Relaxed structures from a DFT study of SiMe3(NEt2) adsorbed on dried amorphous SiO2, with strained, exposed Si and 1.4 free OH per nm²

They can include metastable forms and reference structures, such as a clean host or a free molecule. Learned potentials proposed many of the starting structures, and made any amorphous part.

A slab (C7H27NO58Si30), relaxed in r2SCAN+rVV10 with the first 34 atoms held:
123
Lattice="12.0481 0 0 -0.1842 12.0409 0 0 0 31" pbc="T T F"
H 6.495 8.504 5
H 1.397 2.37 5.221
H 5.891 4.253 5.189
H 11.44 11.547 5.236
O 0.269 11.591 5.618
O 0.771 2.226 5.933
O 8.161 3.645 6.092
H 10.633 4.226 6.212
Si 6.606 3.958 6.436
Si 6.571 8.685 6.449
Si 0.771 0.764 6.654
O 7.192 10.182 6.744
H 2.94 4.14 6.884
Si 9.444 3.98 7.027
O 5.941 2.668 7.147
O 7.549 7.546 7.092
O 5.076 8.57 7.086
O 2.237 0.405 7.21
O 6.488 5.182 7.481
O 9.145 0.083 7.704
O 11.695 0.874 7.784
O 9.067 5.368 7.81
O 3.884 10.753 7.875
O 9.703 2.679 7.951
Si 7.654 6.183 7.968
Si 7.948 10.878 8
Si 3.326 0.06 8.346
Si 10.2 1.178 8.301
Si 4.285 9.267 8.312
O 8.806 9.659 8.647
O 2.967 8.441 8.835
O 6.863 11.426 9.101
O 5.329 9.28 9.562
O 2.308 11.819 9.685
Si 2.979 4.278 8.364
O 3.069 5.872 8.531
Si 5.352 2.499 8.63
O 4.489 1.137 8.656
O 4.338 3.684 9.016
O 1.744 3.625 9.219
O 7.381 6.42 9.546
O 6.66 2.641 9.562
Si 2.868 7.037 9.601
O 10.411 1.044 9.883
Si 9.158 9.52 10.247
O 1.415 6.796 10.281
O 10.639 10.068 10.56
O 9.198 3.199 10.695
O 4.103 7.119 10.664
Si 7.11 11.618 10.687
Si 7.714 2.543 10.761
Si 1.359 3.287 10.773
O 9.021 7.999 10.78
O 8.063 0.972 10.939
O 11.815 3.062 10.92
Si 10.458 2.185 11.034
Si 7.736 7.034 10.998
Si 5.046 8.425 10.951
O 8.059 10.379 11.08
Si 2.04 0.284 11.159
O 2.123 1.921 11.247
O 0.325 11.888 11.44
O 6.453 7.89 11.528
O 1.751 4.606 11.686
O 5.823 11.808 11.664
Si 1.196 6.149 11.753
Si 11.35 10.702 11.88
O 4.29 9.363 12.022
O 7.008 3.113 12.076
O 8.057 5.912 12.12
O 11.713 6.131 12.307
O 2.822 11.626 12.267
O 10.34 1.466 12.456
O 0.273 9.524 12.469
O 1.94 7.259 12.711
O 10.201 11.174 12.919
Si 3.608 10.426 13.031
Si 6.276 0.046 13.284
Si 1.199 8.563 13.381
Si 9.411 0.447 13.476
O 7.69 11.698 13.457
H 0.233 1.739 13.632
Si 7.382 2.736 13.608
Si 8.231 5.732 13.732
O 6.169 1.592 13.879
Si 11.391 6.356 13.904
O 2.457 9.544 13.877
O 4.846 11.15 13.886
O 8.703 1.933 14.02
O 9.795 6.076 14.111
H 0.967 0.245 14.215
O 7.655 4.255 14.218
H 8.823 9.607 14.21
O 0.046 7.804 14.331
H 6.465 6.924 14.386
C 0.601 1.229 14.52
O 7.408 6.867 14.552
H 11.856 4.383 14.804
O 0.155 5.277 14.814
H 1.464 1.778 14.912
H 11.073 10.48 14.923
C 9.148 9.589 15.247
N 9.955 0.05 15.355
H 9.591 8.613 15.448
C 10.197 10.64 15.546
H 10.156 3.227 15.616
H 7.737 11.811 15.819
Si 11.408 1.097 15.892
H 8.268 9.677 15.885
H 8.522 1.374 16.152
C 8.754 0.32 16.251
C 10.745 2.758 16.408
H 10.517 10.542 16.584
H 11.583 3.41 16.671
H 0.635 11.447 16.98
C 0.275 0.293 17.309
H 10.109 2.698 17.293
H 1.023 1.021 17.639
C 8.708 11.998 17.718
H 8.911 10.941 17.887
H 11.724 0.024 18.177
H 7.936 0.183 18.194
H 9.652 0.544 18.232

A slab (C7H27NO58Si30), relaxed in r2SCAN+rVV10 with the first 34 atoms held:
123
Lattice="12.0481 0 0 -0.1842 12.0409 0 0 0 31" pbc="T T F"
H 6.495 8.504 5
H 1.397 2.37 5.221
H 5.891 4.253 5.189
H 11.44 11.547 5.236
O 0.269 11.591 5.618
O 0.771 2.226 5.933
O 8.161 3.645 6.092
H 10.633 4.226 6.212
Si 6.606 3.958 6.436
Si 6.571 8.685 6.449
Si 0.771 0.764 6.654
O 7.192 10.182 6.744
H 2.94 4.14 6.884
Si 9.444 3.98 7.027
O 5.941 2.668 7.147
O 7.549 7.546 7.092
O 5.076 8.57 7.086
O 2.237 0.405 7.21
O 6.488 5.182 7.481
O 9.145 0.083 7.704
O 11.695 0.874 7.784
O 9.067 5.368 7.81
O 3.884 10.753 7.875
O 9.703 2.679 7.951
Si 7.654 6.183 7.968
Si 7.948 10.878 8
Si 3.326 0.06 8.346
Si 10.2 1.178 8.301
Si 4.285 9.267 8.312
O 8.806 9.659 8.647
O 2.967 8.441 8.835
O 6.863 11.426 9.101
O 5.329 9.28 9.562
O 2.308 11.819 9.685
Si 2.98 4.278 8.364
O 3.069 5.872 8.531
Si 5.352 2.499 8.63
O 4.489 1.137 8.656
O 4.338 3.684 9.016
O 1.744 3.625 9.219
O 7.381 6.42 9.547
O 6.661 2.641 9.562
Si 2.868 7.037 9.601
O 10.411 1.045 9.883
Si 9.159 9.52 10.247
O 1.415 6.797 10.281
O 10.64 10.068 10.56
O 9.198 3.199 10.696
O 4.103 7.119 10.664
Si 7.111 11.618 10.687
Si 7.714 2.543 10.762
Si 1.359 3.287 10.773
O 9.021 7.999 10.78
O 8.063 0.971 10.939
O 11.816 3.063 10.919
Si 10.458 2.185 11.034
Si 7.736 7.033 10.998
Si 5.046 8.425 10.951
O 8.059 10.379 11.08
Si 2.04 0.284 11.159
O 2.123 1.921 11.247
O 0.325 11.889 11.439
O 6.453 7.89 11.528
O 1.75 4.606 11.686
O 5.824 11.808 11.665
Si 1.195 6.15 11.752
Si 11.351 10.702 11.879
O 4.291 9.363 12.023
O 7.009 3.112 12.076
O 8.057 5.912 12.12
O 11.713 6.133 12.306
O 2.823 11.626 12.266
O 10.342 1.466 12.456
O 0.274 9.525 12.468
O 1.94 7.26 12.71
O 10.202 11.173 12.919
Si 3.609 10.426 13.031
Si 6.277 0.045 13.284
Si 1.199 8.564 13.38
Si 9.413 0.446 13.476
O 7.692 11.697 13.458
H 0.247 1.707 13.621
Si 7.383 2.736 13.609
Si 8.232 5.732 13.733
O 6.17 1.592 13.88
Si 11.391 6.358 13.903
O 2.458 9.544 13.877
O 4.847 11.151 13.887
O 8.704 1.933 14.019
O 9.796 6.077 14.111
H 0.979 0.219 14.22
O 7.657 4.255 14.218
H 8.821 9.607 14.211
O 0.046 7.806 14.33
H 6.465 6.925 14.384
C 0.614 1.206 14.515
O 7.407 6.866 14.551
H 11.856 4.386 14.804
O 0.157 5.28 14.812
H 1.477 1.758 14.901
H 11.071 10.474 14.922
C 9.144 9.59 15.248
N 9.96 0.049 15.354
H 9.582 8.613 15.453
C 10.197 10.638 15.546
H 10.176 3.221 15.605
H 7.74 11.824 15.821
Si 11.42 1.089 15.887
H 8.263 9.684 15.885
H 8.538 1.382 16.154
C 8.763 0.327 16.252
C 10.767 2.755 16.397
H 10.517 10.54 16.583
H 11.61 3.404 16.651
H 0.636 11.433 16.984
C 0.284 0.285 17.308
H 10.135 2.702 17.285
H 1.039 1.01 17.63
C 8.716 12.003 17.719
H 8.912 10.945 17.887
H 11.733 0.028 18.179
H 7.947 0.195 18.196
H 9.665 0.544 18.232

A slab (C7H27NO58Si30), relaxed in r2SCAN+rVV10 with the first 34 atoms held:
123
Lattice="12.0481 0 0 -0.1842 12.0409 0 0 0 31" pbc="T T F"
H 6.495 8.504 5
H 1.397 2.37 5.221
H 5.891 4.253 5.189
H 11.44 11.547 5.236
O 0.269 11.591 5.618
O 0.771 2.226 5.933
O 8.161 3.645 6.092
H 10.633 4.226 6.212
Si 6.606 3.958 6.436
Si 6.571 8.685 6.449
Si 0.771 0.764 6.654
O 7.192 10.182 6.744
H 2.94 4.14 6.884
Si 9.444 3.98 7.027
O 5.941 2.668 7.147
O 7.549 7.546 7.092
O 5.076 8.57 7.086
O 2.237 0.405 7.21
O 6.488 5.182 7.481
O 9.145 0.083 7.704
O 11.695 0.874 7.784
O 9.067 5.368 7.81
O 3.884 10.753 7.875
O 9.703 2.679 7.951
Si 7.654 6.183 7.968
Si 7.948 10.878 8
Si 3.326 0.06 8.346
Si 10.2 1.178 8.301
Si 4.285 9.267 8.312
O 8.806 9.659 8.647
O 2.967 8.441 8.835
O 6.863 11.426 9.101
O 5.329 9.28 9.562
O 2.308 11.819 9.685
Si 3.002 4.278 8.365
O 3.077 5.872 8.537
Si 5.363 2.49 8.631
O 4.487 1.138 8.658
O 4.365 3.689 9.019
O 1.773 3.619 9.22
O 6.691 2.592 9.541
O 7.379 6.419 9.546
Si 2.875 7.038 9.605
O 10.404 1.048 9.886
Si 9.165 9.508 10.237
O 1.421 6.803 10.291
O 10.654 10.057 10.508
O 9.195 3.185 10.737
O 4.112 7.118 10.664
Si 7.118 11.603 10.691
Si 7.712 2.525 10.771
Si 1.366 3.289 10.769
O 9.033 7.989 10.775
O 11.818 3.088 10.865
O 8.072 0.954 10.983
Si 10.482 2.192 11.036
Si 7.74 7.031 10.995
Si 5.052 8.425 10.954
O 8.065 10.362 11.074
Si 2.039 0.282 11.161
O 2.112 1.919 11.256
O 0.325 11.88 11.445
O 6.469 7.907 11.524
O 1.752 4.606 11.688
O 5.841 11.772 11.682
Si 1.191 6.145 11.755
Si 11.337 10.689 11.84
O 6.946 3.115 12.043
O 4.282 9.36 12.016
O 8.066 5.918 12.119
O 11.712 6.125 12.319
O 2.828 11.633 12.269
O 0.264 9.509 12.422
O 10.444 1.469 12.462
O 1.931 7.245 12.733
O 10.134 11.133 12.836
Si 3.609 10.424 13.028
Si 6.293 0.016 13.303
Si 9.447 0.47 13.421
Si 1.187 8.574 13.359
O 7.708 11.671 13.511
Si 7.333 2.726 13.57
Si 8.204 5.7 13.732
O 6.14 1.572 13.865
O 8.657 1.908 13.899
Si 11.365 6.371 13.906
O 2.44 9.552 13.864
O 4.851 11.124 13.895
H 0.072 0.399 14.143
O 9.776 6.083 14.103
O 7.648 4.222 14.202
H 8.41 9.546 14.211
O 0.022 7.842 14.316
H 7.357 7.645 14.394
H 10.516 3.05 14.59
O 7.238 6.707 14.558
H 11.543 10.824 14.703
H 10.012 9.053 14.777
O 0.067 5.288 14.863
C 11.558 11.872 14.995
H 0.956 5.528 15.132
C 9.032 9.41 15.095
N 10.28 0.245 15.186
H -0.029 2.509 15.322
C 10.963 2.692 15.51
H 8.61 8.643 15.754
H 1.427 11.653 15.835
H 7.325 0.409 15.96
C 10.227 1.488 16.053
Si 9.156 10.955 16.11
C 0.648 0.005 16.166
H 9.179 1.738 16.188
H 10.901 3.494 16.246
H 0.802 1.044 16.449
C 7.516 11.677 16.629
H 6.772 10.877 16.654
H 10.63 1.208 17.029
H 0.173 11.487 17.05
H 10.936 9.85 17.483
H 7.763 0.059 17.634
C 10.056 10.466 17.673
H 9.346 9.843 18.227
H 10.333 11.292 18.328

A slab (C7H27NO58Si30), relaxed in r2SCAN+rVV10 with the first 34 atoms held:
123
Lattice="12.0481 0 0 -0.1842 12.0409 0 0 0 31" pbc="T T F"
H 6.495 8.504 5
H 1.397 2.37 5.221
H 5.891 4.253 5.189
H 11.44 11.547 5.236
O 0.269 11.591 5.618
O 0.771 2.226 5.933
O 8.161 3.645 6.092
H 10.633 4.226 6.212
Si 6.606 3.958 6.436
Si 6.571 8.685 6.449
Si 0.771 0.764 6.654
O 7.192 10.182 6.744
H 2.94 4.14 6.884
Si 9.444 3.98 7.027
O 5.941 2.668 7.147
O 7.549 7.546 7.092
O 5.076 8.57 7.086
O 2.237 0.405 7.21
O 6.488 5.182 7.481
O 9.145 0.083 7.704
O 11.695 0.874 7.784
O 9.067 5.368 7.81
O 3.884 10.753 7.875
O 9.703 2.679 7.951
Si 7.654 6.183 7.968
Si 7.948 10.878 8
Si 3.326 0.06 8.346
Si 10.2 1.178 8.301
Si 4.285 9.267 8.312
O 8.806 9.659 8.647
O 2.967 8.441 8.835
O 6.863 11.426 9.101
O 5.329 9.28 9.562
O 2.308 11.819 9.685
Si 2.98 4.293 8.353
O 3.079 5.885 8.519
Si 5.34 2.504 8.633
O 4.486 1.14 8.651
O 4.333 3.694 9.007
O 1.743 3.641 9.198
O 6.592 2.638 9.646
O 7.397 6.398 9.555
Si 2.862 7.039 9.598
O 10.453 1.069 9.87
O 1.395 6.803 10.246
Si 9.11 9.525 10.276
O 9.166 3.24 10.542
O 4.091 7.12 10.666
O 10.524 10.168 10.723
Si 7.067 11.618 10.682
Si 7.731 2.517 10.761
Si 1.362 3.323 10.755
O 9.013 7.995 10.786
O 8.105 0.936 10.875
Si 10.452 2.291 10.923
O 11.806 3.149 10.866
Si 7.742 7.002 11.018
Si 5.05 8.415 10.954
O 7.954 10.336 11.085
Si 2.026 0.297 11.16
O 2.095 1.938 11.221
O 6.453 7.863 11.524
O 0.309 11.919 11.494
O 5.785 11.911 11.642
O 1.756 4.64 11.659
Si 1.172 6.179 11.729
O 4.315 9.384 12.012
Si 11.333 10.764 12.006
O 7.211 2.983 12.191
O 8.078 5.9 12.159
O 10.209 1.588 12.336
O 11.71 6.154 12.307
O 2.821 11.637 12.254
O 0.222 9.564 12.557
O 1.928 7.308 12.657
Si 3.603 10.431 13.019
H 3.705 5.287 13.14
O 10.247 11.323 13.139
Si 9.323 0.517 13.224
H 4.777 3.902 13.184
Si 6.256 0.069 13.273
O 7.686 11.699 13.324
Si 1.189 8.574 13.409
Si 7.529 2.65 13.751
C 4.367 4.715 13.79
Si 8.29 5.679 13.776
Si 11.439 6.31 13.936
O 2.469 9.548 13.863
O 4.846 11.167 13.866
O 6.244 1.571 13.97
H 1.549 2.975 14.099
H 5.19 5.368 14.089
O 9.826 6.125 14.117
O 8.802 1.736 14.238
H 2.911 1.849 14.251
O 7.839 4.168 14.285
O 0.091 7.778 14.361
O 7.28 6.628 14.624
H 7.403 7.577 14.554
C 2.334 2.621 14.77
O 0.108 5.148 14.765
H 3.275 6.838 14.85
H 1.031 5.252 15.172
Si 3.486 4.003 15.27
H 1.851 2.149 15.629
C 3.013 6.675 15.896
N 2.506 5.294 16.011
H 5.187 2.418 16.085
H 2.19 7.362 16.119
C 4.738 3.328 16.49
H 5.08 6.404 16.515
H 4.49 8.062 16.62
H 5.54 4.041 16.692
C 4.214 7.016 16.771
H 0.118 5.983 17.213
H 1.603 3.941 17.306
H 4.279 3.062 17.445
C 2.02 4.951 17.365
H 3.997 6.883 17.832
C 0.955 5.893 17.905
H 2.853 4.903 18.08
H 1.352 6.89 18.101
H 0.576 5.502 18.851
